Relaxed structures from a DFT study of the reaction SiH3Cl(g) → SiH2Cl* + H* (dissociative adsorption) at the two atoms of one dimer (bare Ge and bare Ge) on otherwise H-covered Ge(001)-2×1

They can include metastable forms and reference structures, such as a clean host or a free molecule. Learned potentials proposed many of the starting structures, and made any amorphous part.

A slab (ClGe112H49Si), relaxed in r2SCAN+rVV10 with the first 64 atoms held:
163
Lattice="16.001 0 0 0 16.001 0 0 0 27.5" pbc="T T F"
H 2 0.829 6
H 6 0.829 6
H 10.001 0.829 6
H 14.001 0.829 6
H 2 3.171 6
H 6 3.171 6
H 10.001 3.171 6
H 14.001 3.171 6
H 2 4.829 6
H 6 4.829 6
H 10.001 4.829 6
H 14.001 4.829 6
H 2 7.171 6
H 6 7.171 6
H 10.001 7.171 6
H 14.001 7.171 6
H 2 8.83 6
H 6 8.83 6
H 10.001 8.83 6
H 14.001 8.83 6
H 2 11.172 6
H 6 11.172 6
H 10.001 11.172 6
H 14.001 11.172 6
H 2 12.83 6
H 6 12.83 6
H 10.001 12.83 6
H 14.001 12.83 6
H 2 15.172 6
H 6 15.172 6
H 10.001 15.172 6
H 14.001 15.172 6
Ge 2 2 7
Ge 6 2 7
Ge 10.001 2 7
Ge 14.001 2 7
Ge 2 6 7
Ge 6 6 7
Ge 10.001 6 7
Ge 14.001 6 7
Ge 2 10.001 7
Ge 6 10.001 7
Ge 10.001 10.001 7
Ge 14.001 10.001 7
Ge 2 14.001 7
Ge 6 14.001 7
Ge 10.001 14.001 7
Ge 14.001 14.001 7
Ge 0 2 8.414
Ge 4 2 8.414
Ge 8.001 2 8.414
Ge 12.001 2 8.414
Ge 0 6 8.414
Ge 4 6 8.414
Ge 8.001 6 8.414
Ge 12.001 6 8.414
Ge 0 10.001 8.414
Ge 4 10.001 8.414
Ge 8.001 10.001 8.414
Ge 12.001 10.001 8.414
Ge 0 14.001 8.414
Ge 4 14.001 8.414
Ge 8.001 14.001 8.414
Ge 12.001 14.001 8.414
Ge 4.033 0 9.824
Ge 7.971 0 9.824
Ge 12.034 -0.001 9.821
Ge 15.972 0 9.82
Ge 4.028 4 9.823
Ge 7.966 4.002 9.825
Ge 12.029 4.001 9.824
Ge 15.965 4.002 9.824
Ge 4.028 8 9.822
Ge 7.972 8 9.822
Ge 12.041 7.999 9.821
Ge 15.967 8 9.821
Ge 4.028 12.001 9.821
Ge 7.968 12 9.823
Ge 12.033 12.001 9.821
Ge 15.965 12.001 9.822
Ge 2.001 0.001 11.149
Ge 10.004 -0.001 11.148
Ge 1.998 4.002 11.149
Ge 1.998 7.999 11.149
Ge 10.006 7.999 11.143
Ge 1.997 12.003 11.146
Ge 10.001 12.006 11.148
Ge 9.996 4 11.155
Ge 6.003 0.001 11.324
Ge 14.005 -0.001 11.316
Ge 5.997 3.998 11.324
Ge 13.996 4.005 11.323
Ge 6.001 7.996 11.315
Ge 14.006 8 11.325
Ge 5.997 12.004 11.32
Ge 13.997 11.996 11.322
Ge 2 2.001 12.512
Ge 10.008 1.997 12.512
Ge 2 6.001 12.516
Ge 10.037 6.01 12.525
Ge 1.995 10.002 12.508
Ge 10.048 9.996 12.508
Ge 2 14.001 12.511
Ge 10.006 14.002 12.514
Ge 6.003 2.001 12.79
Ge 14.002 1.998 12.774
Ge 5.985 6.004 12.786
Ge 13.977 6.002 12.789
Ge 5.986 9.994 12.773
Ge 13.978 10 12.787
Ge 6.002 14 12.788
Ge 14.001 14.001 12.776
Ge 8.117 10.032 14.045
Ge 0.115 2 14.067
Ge 3.88 2.001 14.074
Ge 8.128 1.997 14.073
Ge 11.893 2.004 14.068
Ge 0.103 5.997 14.057
Ge 3.873 6.003 14.093
Ge 8.105 5.96 14.08
Ge 11.888 6.105 14.127
Ge 11.888 9.894 14.123
Ge 0.103 10.006 14.055
Ge 3.872 10 14.076
Ge 0.116 14.001 14.068
Ge 3.881 14.002 14.073
Ge 8.124 13.999 14.076
Ge 11.89 13.993 14.072
Ge 9.093 8 15.007
Ge 0.749 0 15.329
Ge 3.244 0.001 15.333
Ge 11.262 -0.001 15.329
Ge 0.741 4.003 15.328
Ge 3.236 3.996 15.34
Ge 8.808 3.981 15.339
Ge 11.301 4.03 15.308
Ge 0.715 8.002 15.313
Ge 3.201 8.007 15.331
Ge 0.744 11.997 15.327
Ge 3.24 12.003 15.333
Ge 8.799 12.001 15.328
Ge 11.295 11.964 15.309
Ge 8.765 15.999 15.336
Ge 11.509 8.001 15.752
H 6.083 9.003 16.532
H 0.213 0 16.772
H 3.78 0 16.776
H 8.23 -0.001 16.778
H 11.793 0 16.773
H 0.203 4.001 16.769
H 3.764 3.987 16.785
H 8.263 3.987 16.776
H 11.799 3.989 16.764
H 0.187 8.004 16.758
H 3.682 8.03 16.793
H 0.211 11.996 16.77
H 3.777 11.997 16.776
H 8.233 11.959 16.761
H 11.788 12.004 16.767
H 8.274 8.071 17.002
Cl 6.105 6.232 17.416
Si 6.837 8.138 17.461
H 6.819 8.645 18.848

A slab (ClGe112H49Si), relaxed in r2SCAN+rVV10 with the first 64 atoms held:
163
Lattice="16.001 0 0 0 16.001 0 0 0 27.5" pbc="T T F"
H 2 0.829 6
H 6 0.829 6
H 10.001 0.829 6
H 14.001 0.829 6
H 2 3.171 6
H 6 3.171 6
H 10.001 3.171 6
H 14.001 3.171 6
H 2 4.829 6
H 6 4.829 6
H 10.001 4.829 6
H 14.001 4.829 6
H 2 7.171 6
H 6 7.171 6
H 10.001 7.171 6
H 14.001 7.171 6
H 2 8.83 6
H 6 8.83 6
H 10.001 8.83 6
H 14.001 8.83 6
H 2 11.172 6
H 6 11.172 6
H 10.001 11.172 6
H 14.001 11.172 6
H 2 12.83 6
H 6 12.83 6
H 10.001 12.83 6
H 14.001 12.83 6
H 2 15.172 6
H 6 15.172 6
H 10.001 15.172 6
H 14.001 15.172 6
Ge 2 2 7
Ge 6 2 7
Ge 10.001 2 7
Ge 14.001 2 7
Ge 2 6 7
Ge 6 6 7
Ge 10.001 6 7
Ge 14.001 6 7
Ge 2 10.001 7
Ge 6 10.001 7
Ge 10.001 10.001 7
Ge 14.001 10.001 7
Ge 2 14.001 7
Ge 6 14.001 7
Ge 10.001 14.001 7
Ge 14.001 14.001 7
Ge 0 2 8.414
Ge 4 2 8.414
Ge 8.001 2 8.414
Ge 12.001 2 8.414
Ge 0 6 8.414
Ge 4 6 8.414
Ge 8.001 6 8.414
Ge 12.001 6 8.414
Ge 0 10.001 8.414
Ge 4 10.001 8.414
Ge 8.001 10.001 8.414
Ge 12.001 10.001 8.414
Ge 0 14.001 8.414
Ge 4 14.001 8.414
Ge 8.001 14.001 8.414
Ge 12.001 14.001 8.414
Ge 4.032 0 9.823
Ge 7.971 0 9.823
Ge 12.035 0 9.822
Ge 15.971 0 9.821
Ge 4.027 4 9.821
Ge 7.97 4.001 9.823
Ge 12.034 4.001 9.823
Ge 15.964 4.002 9.825
Ge 4.028 8.001 9.821
Ge 7.974 8.001 9.82
Ge 12.041 8.001 9.823
Ge 15.966 8 9.822
Ge 4.027 12.001 9.821
Ge 7.969 12 9.823
Ge 12.033 11.999 9.825
Ge 15.964 12 9.824
Ge 2 0 11.149
Ge 10.004 -0.001 11.148
Ge 1.997 4.001 11.149
Ge 1.998 8.001 11.148
Ge 10.006 8 11.145
Ge 1.997 12 11.149
Ge 10.001 3.998 11.15
Ge 9.998 12.002 11.152
Ge 6.003 -0.001 11.321
Ge 14.004 0 11.319
Ge 5.998 3.995 11.315
Ge 13.998 4.009 11.329
Ge 6.002 8.001 11.31
Ge 14.006 8 11.329
Ge 5.997 12.007 11.316
Ge 13.998 11.993 11.328
Ge 2 2.001 12.512
Ge 10.007 1.998 12.512
Ge 1.997 6.001 12.512
Ge 10.041 6.005 12.516
Ge 1.996 10 12.512
Ge 10.037 9.993 12.519
Ge 2 14.001 12.512
Ge 10.006 14.002 12.514
Ge 6 2 12.784
Ge 14.001 2.001 12.779
Ge 5.987 6.002 12.768
Ge 13.98 6.006 12.802
Ge 5.986 10 12.768
Ge 13.981 9.996 12.798
Ge 6.002 14.001 12.786
Ge 14.001 14.001 12.779
Ge 0.117 2.001 14.071
Ge 3.882 2 14.072
Ge 8.123 1.998 14.068
Ge 11.888 2.007 14.073
Ge 0.112 6.003 14.068
Ge 3.879 6 14.072
Ge 8.107 5.966 14.052
Ge 11.88 6.109 14.132
Ge 11.882 9.899 14.127
Ge 0.112 9.999 14.068
Ge 3.878 10.001 14.072
Ge 8.102 10.04 14.06
Ge 0.117 14 14.071
Ge 3.882 14.001 14.072
Ge 8.124 14.002 14.073
Ge 11.889 13.994 14.073
Ge 9.052 8.003 15.023
Ge 0.751 0 15.331
Ge 3.247 0 15.333
Ge 8.761 0.001 15.334
Ge 11.258 0.001 15.33
Ge 0.751 4.004 15.33
Ge 3.247 3.999 15.332
Ge 8.788 3.991 15.327
Ge 11.286 4.034 15.312
Ge 0.753 8.001 15.331
Ge 3.248 8.001 15.334
Ge 0.75 11.998 15.33
Ge 3.245 12.002 15.332
Ge 8.794 12.011 15.336
Ge 11.289 11.968 15.313
Ge 11.482 8.009 15.744
H 0.218 -0.001 16.774
H 3.783 0.001 16.775
H 8.224 0.003 16.776
H 11.786 0.002 16.776
H 0.219 4 16.774
H 3.785 4.003 16.774
H 8.218 4.008 16.759
H 11.78 3.99 16.771
H 0.222 8 16.776
H 3.791 8 16.774
H 0.218 12 16.774
H 3.783 12 16.774
H 8.232 11.986 16.768
H 11.787 12.007 16.77
Cl 7.756 7.921 17.521
H 9.873 5.969 17.844
Si 9.219 6.987 18.688
H 10.154 8.028 19.149
H 8.479 6.377 19.811

A slab (ClGe112H49Si), relaxed in r2SCAN+rVV10 with the first 64 atoms held:
163
Lattice="16.001 0 0 0 16.001 0 0 0 27.5" pbc="T T F"
H 2 0.829 6
H 6 0.829 6
H 10.001 0.829 6
H 14.001 0.829 6
H 2 3.171 6
H 6 3.171 6
H 10.001 3.171 6
H 14.001 3.171 6
H 2 4.829 6
H 6 4.829 6
H 10.001 4.829 6
H 14.001 4.829 6
H 2 7.171 6
H 6 7.171 6
H 10.001 7.171 6
H 14.001 7.171 6
H 2 8.83 6
H 6 8.83 6
H 10.001 8.83 6
H 14.001 8.83 6
H 2 11.172 6
H 6 11.172 6
H 10.001 11.172 6
H 14.001 11.172 6
H 2 12.83 6
H 6 12.83 6
H 10.001 12.83 6
H 14.001 12.83 6
H 2 15.172 6
H 6 15.172 6
H 10.001 15.172 6
H 14.001 15.172 6
Ge 2 2 7
Ge 6 2 7
Ge 10.001 2 7
Ge 14.001 2 7
Ge 2 6 7
Ge 6 6 7
Ge 10.001 6 7
Ge 14.001 6 7
Ge 2 10.001 7
Ge 6 10.001 7
Ge 10.001 10.001 7
Ge 14.001 10.001 7
Ge 2 14.001 7
Ge 6 14.001 7
Ge 10.001 14.001 7
Ge 14.001 14.001 7
Ge 0 2 8.414
Ge 4 2 8.414
Ge 8.001 2 8.414
Ge 12.001 2 8.414
Ge 0 6 8.414
Ge 4 6 8.414
Ge 8.001 6 8.414
Ge 12.001 6 8.414
Ge 0 10.001 8.414
Ge 4 10.001 8.414
Ge 8.001 10.001 8.414
Ge 12.001 10.001 8.414
Ge 0 14.001 8.414
Ge 4 14.001 8.414
Ge 8.001 14.001 8.414
Ge 12.001 14.001 8.414
Ge 4.031 0 9.821
Ge 7.966 0.001 9.821
Ge 12.029 0 9.823
Ge 15.969 0 9.823
Ge 4.037 4.001 9.824
Ge 7.967 4.001 9.823
Ge 12.032 4 9.822
Ge 15.974 4 9.82
Ge 4.036 8.001 9.822
Ge 7.961 8.001 9.823
Ge 12.027 8.001 9.821
Ge 15.974 8.001 9.821
Ge 4.038 12 9.824
Ge 7.969 11.999 9.825
Ge 12.032 12 9.823
Ge 15.974 12.001 9.821
Ge 2 0 11.149
Ge 9.996 0 11.148
Ge 2.003 4 11.148
Ge 10.001 3.996 11.148
Ge 2.003 8.001 11.148
Ge 9.996 8.002 11.147
Ge 2.004 12.001 11.148
Ge 10.003 12.001 11.154
Ge 5.997 -0.001 11.319
Ge 13.998 0.001 11.321
Ge 6.002 4.007 11.327
Ge 14.004 3.994 11.314
Ge 5.996 8.002 11.33
Ge 13.999 8.002 11.31
Ge 6.004 11.992 11.33
Ge 14.003 12.007 11.315
Ge 2 2 12.511
Ge 9.994 1.999 12.513
Ge 2.004 6.001 12.51
Ge 9.957 6.004 12.512
Ge 2.006 10.001 12.511
Ge 9.963 9.994 12.526
Ge 2.001 14.001 12.512
Ge 9.992 14.003 12.512
Ge 6 2 12.779
Ge 13.999 2.001 12.785
Ge 6.02 6.004 12.796
Ge 14.016 6.001 12.765
Ge 6.024 9.996 12.803
Ge 14.016 10 12.77
Ge 6.002 14 12.78
Ge 14 14.002 12.784
Ge 11.894 5.96 14.046
Ge 0.118 2 14.071
Ge 3.883 2.001 14.07
Ge 8.112 2.007 14.074
Ge 11.877 1.999 14.072
Ge 0.122 6 14.07
Ge 3.889 6.002 14.067
Ge 8.117 6.107 14.126
Ge 8.121 9.895 14.14
Ge 0.124 10.002 14.07
Ge 3.89 9.999 14.068
Ge 11.901 10.046 14.067
Ge 0.118 14.002 14.071
Ge 3.883 14 14.07
Ge 8.114 13.991 14.076
Ge 11.877 14.004 14.065
Ge 10.941 7.999 15.007
Ge 0.753 0 15.332
Ge 3.249 0 15.33
Ge 8.744 -0.001 15.33
Ge 11.24 -0.001 15.333
Ge 0.755 3.999 15.331
Ge 3.25 4.003 15.329
Ge 8.709 4.036 15.31
Ge 11.205 3.993 15.329
Ge 0.755 8.001 15.33
Ge 3.251 8 15.33
Ge 0.755 12.003 15.332
Ge 3.251 11.998 15.33
Ge 8.717 11.968 15.323
Ge 11.213 12.022 15.338
Ge 8.516 7.993 15.753
H 0.216 0 16.774
H 3.782 0.001 16.774
H 8.216 0 16.776
H 0.216 4.003 16.773
H 3.781 4.002 16.773
H 8.217 3.996 16.77
H 11.772 4.029 16.762
H 11.983 7.941 16.819
H 0.211 8 16.771
H 3.779 8 16.775
H 0.216 11.998 16.773
H 3.782 12.002 16.774
H 8.222 12.012 16.78
H 11.792 12.018 16.762
H 11.779 15.999 16.774
Si 11.506 7.88 18.257
H 10.56 6.758 18.39
Cl 10.608 9.658 18.682
H 12.707 7.721 19.104
